Relaxed structures: Pnma SnSe(100) on Pn-3m SiC2N4(111)

4 cells of SnSe(100) on 1 of SiC2N4(111), with [021] along [10-1]; the film is strained by +1.9% and −1.1% in the plane and −0.2% along its normal. The learned potential PET-MAD placed the film on the substrate, for up to three pairs of terminations. DFT then relaxed up to 6 Å on each side of the interface, with the rest of the substrate held and the rest of the film rigid, and the same atoms of each slab alone.

The interface (20 C, 40 N, 32 Se, 10 Si and 32 Sn atoms), relaxed in r2SCAN+rVV10:
134
Lattice="9.3895 0 0 -4.6948 8.1316 0 0 0 53.76" pbc="T T F"
N 8.855 0.623 7.004
C 9.133 0.301 8.125
N -1.082 3.932 8.19
N 6.016 3.112 8.316
C 7.15 3.517 8.282
N 1.472 5.182 8.38
Si -0.161 5.287 8.408
N -0.875 6.764 8.408
N 3.306 3.602 8.531
C 2.371 4.34 8.482
C -0.584 7.964 8.525
N 4.302 0.99 8.627
Si 4.575 2.593 9.092
N -4.641 8.079 9.292
N 4.727 2.706 10.73
Si -4.692 8.13 10.916
N 0.006 1.569 11.587
N -3.329 7.33 11.556
N 3.333 7.343 11.562
C 0 2.711 11.947
C 4.695 2.711 11.947
C -2.347 6.776 11.947
C 2.347 6.776 11.947
N 0 3.844 12.347
N -1.366 6.21 12.347
N 1.366 6.21 12.347
Si 0 5.421 12.905
N 4.695 2.711 13.148
N 0 5.421 14.578
Si 4.695 2.711 14.821
N 3.329 1.922 15.379
N 6.061 1.922 15.379
N 4.695 4.288 15.379
C 2.347 1.355 15.78
C 7.042 1.355 15.78
C 0 5.421 15.78
C 4.695 5.421 15.78
N 1.366 0.789 16.18
N 8.024 0.789 16.18
N 4.695 6.554 16.18
Si 0 0 16.738
N 0 5.421 16.982
N 0 0 18.411
Si 0 5.421 18.655
N -1.366 4.632 19.212
N 1.366 4.632 19.212
N 0 6.998 19.212
C 0 0 19.613
C 4.695 0 19.613
C -2.347 4.066 19.613
C 2.347 4.066 19.613
N 4.706 1.138 19.993
N 3.334 3.499 19.988
N 6.068 3.498 20.024
Si 4.687 2.712 20.59
N 0.005 0.003 20.815
N 4.582 2.719 22.261
Si -4.473 8.043 22.467
N -3.142 7.087 22.85
N 0.471 1.45 23.106
C 5.301 2.438 23.217
N 3.545 7.376 23.18
C 0.503 2.639 23.277
C -2.217 6.467 23.299
C 2.447 6.913 23.334
N 0.587 3.827 23.467
N 1.334 6.477 23.505
N -1.313 5.799 23.744
Si 0.26 5.336 24.134
N 5.95 2.144 24.186
Sn 6.492 3.241 25.95
Se 0.471 5.256 26.417
Sn 3.289 5.707 26.436
Sn -0.443 7.994 26.424
Sn 0.671 1.565 26.553
Se 7.388 0.754 26.768
Se 3.82 2.95 26.759
Se -3.11 7.144 26.778
Se 3.267 6.002 29.134
Se -0.21 8.068 29.147
Se 0.948 1.96 29.245
Se 6.769 3.959 29.172
Sn 7.156 0.522 29.46
Sn 3.681 2.583 29.46
Sn -3.41 6.556 29.467
Sn -0.114 4.388 29.909
Sn 0.095 0.524 32.135
Sn 5.963 2.557 32.135
Sn 2.442 4.59 32.135
Sn -1.079 6.622 32.135
Se 2.767 1.083 32.483
Se -0.754 3.116 32.483
Se 5.114 5.149 32.483
Se 1.593 7.182 32.483
Se 9.222 0.066 34.86
Se 5.7 2.099 34.86
Se 2.179 4.132 34.86
Se -1.342 6.165 34.86
Sn 3.026 1.538 35.209
Sn -0.495 3.571 35.209
Sn 5.373 5.604 35.209
Sn 1.852 7.636 35.209
Sn 0.675 1.523 37.864
Sn 6.544 3.556 37.864
Sn 3.023 5.589 37.864
Sn -0.499 7.622 37.864
Se 7.392 0.969 38.218
Se 3.871 3.002 38.218
Se 0.35 5.034 38.218
Se -3.171 7.067 38.218
Se 0.937 1.985 40.588
Se 6.805 4.018 40.588
Se 3.284 6.051 40.588
Se -0.237 8.084 40.588
Sn 7.131 0.509 40.942
Sn 3.61 2.542 40.942
Sn 0.089 4.574 40.942
Sn -3.432 6.607 40.942
Sn 0.074 0.486 43.663
Sn 5.942 2.519 43.663
Sn 2.421 4.552 43.663
Sn -1.1 6.585 43.663
Se 2.759 1.071 43.965
Se -0.762 3.104 43.965
Se 5.106 5.137 43.965
Se 1.585 7.17 43.965
Se 9.221 0.046 46.357
Se 5.7 2.079 46.357
Se 2.178 4.112 46.357
Se -1.342 6.145 46.357
Sn 3.012 1.493 46.66
Sn -0.509 3.526 46.66
Sn 5.359 5.559 46.66
Sn 1.838 7.591 46.66

The slab of Pn-3m SiC2N4(111) alone (20 C, 40 N and 10 Si atoms), relaxed in r2SCAN+rVV10:
70
Lattice="9.3895 0 0 -4.6948 8.1316 0 0 0 30.24" pbc="T T F"
N 8.855 0.623 6.741
C 9.133 0.301 7.861
N -1.082 3.932 7.926
C 7.15 3.517 8.018
N 6.016 3.112 8.053
N 1.472 5.182 8.117
Si -0.161 5.287 8.144
N -0.875 6.764 8.144
C 2.371 4.34 8.218
N 3.306 3.602 8.268
C -0.584 7.964 8.262
N 4.302 0.99 8.364
Si 4.575 2.593 8.828
N -4.641 8.079 9.029
N 4.727 2.706 10.466
Si -4.692 8.13 10.653
N 0.006 1.569 11.323
N -3.329 7.33 11.293
N 3.333 7.343 11.299
C 0 2.711 11.683
C 4.695 2.711 11.683
C -2.347 6.776 11.683
C 2.347 6.776 11.683
N 0 3.844 12.084
N -1.366 6.21 12.084
N 1.366 6.21 12.084
Si 0 5.421 12.641
N 4.695 2.711 12.885
N 0 5.421 14.314
Si 4.695 2.711 14.558
N 3.329 1.922 15.116
N 6.061 1.922 15.116
N 4.695 4.288 15.116
C 2.347 1.355 15.516
C 7.042 1.355 15.516
C 0 5.421 15.516
C 4.695 5.421 15.516
N 1.366 0.789 15.917
N 8.024 0.789 15.917
N 4.695 6.554 15.917
Si 0 0 16.474
N 0 5.421 16.718
N 0 0 18.148
Si 0 5.421 18.391
N -1.366 4.632 18.949
N 1.366 4.632 18.949
N 0 6.998 18.949
C 0 0 19.349
C 4.695 0 19.349
C -2.347 4.066 19.349
C 2.347 4.066 19.349
N 3.376 3.516 19.617
N 4.725 1.148 19.691
N 6.096 3.504 19.831
Si 4.681 2.715 20.367
N 0.029 0.042 20.555
N 4.516 2.729 22.02
Si 4.675 7.763 22.156
N 1.555 5.152 22.433
C 2.523 5.894 22.413
N 3.501 6.562 22.421
C 3.362 2.353 22.454
Si -0.027 4.857 22.584
N -1.045 6.128 22.576
C -2.182 6.583 22.611
N -3.256 7.075 22.678
N 2.301 2.022 22.863
C -0.467 2.167 22.94
N -0.626 3.376 22.859
N -0.502 0.979 23.067

The strained slab of Pnma SnSe(100) alone (32 Se and 32 Sn atoms), relaxed in r2SCAN+rVV10:
64
Lattice="9.3895 0 0 -4.6948 8.1316 0 0 0 33.6" pbc="T T F"
Sn 0.671 1.636 6.717
Sn 6.54 3.669 6.718
Sn 3.02 5.701 6.717
Sn -0.503 7.734 6.719
Se 7.373 1.048 7.011
Se 3.852 3.079 7.012
Se 0.333 5.113 7.01
Se -3.19 7.147 7.011
Se 4.438 0.027 9.399
Se 0.916 2.06 9.398
Se 6.785 4.092 9.399
Se 3.264 6.125 9.398
Sn 7.123 0.613 9.715
Sn 3.602 2.646 9.716
Sn 0.081 4.679 9.714
Sn -3.44 6.712 9.715
Sn 0.066 0.581 12.403
Sn 5.934 2.614 12.403
Sn 2.413 4.646 12.403
Sn -1.108 6.679 12.403
Se 2.738 1.14 12.752
Se -0.783 3.173 12.752
Se 5.085 5.206 12.752
Se 1.564 7.239 12.752
Se 9.193 0.123 15.128
Se 5.672 2.156 15.128
Se 2.151 4.189 15.128
Se -1.371 6.222 15.128
Sn 2.997 1.595 15.477
Sn -0.524 3.628 15.477
Sn 5.344 5.66 15.477
Sn 1.823 7.693 15.477
Sn 0.646 1.58 18.132
Sn 6.515 3.613 18.132
Sn 2.994 5.646 18.132
Sn -0.527 7.679 18.132
Se 7.363 1.026 18.486
Se 3.842 3.058 18.486
Se 0.321 5.091 18.486
Se -3.2 7.124 18.486
Se 4.429 0.009 20.856
Se 0.908 2.042 20.856
Se 6.776 4.075 20.856
Se 3.255 6.108 20.856
Sn 7.102 0.566 21.21
Sn 3.581 2.599 21.21
Sn 0.06 4.631 21.21
Sn -3.461 6.664 21.21
Sn 0.045 0.543 23.931
Sn 5.913 2.576 23.931
Sn 2.392 4.609 23.931
Sn -1.129 6.642 23.931
Se 2.73 1.129 24.233
Se -0.791 3.161 24.233
Se 5.077 5.194 24.233
Se 1.556 7.227 24.233
Se 9.192 0.103 26.625
Se 5.671 2.136 26.625
Se 2.15 4.169 26.625
Se -1.371 6.202 26.625
Sn 2.983 1.55 26.928
Sn -0.538 3.583 26.928
Sn 5.33 5.615 26.928
Sn 1.809 7.648 26.928
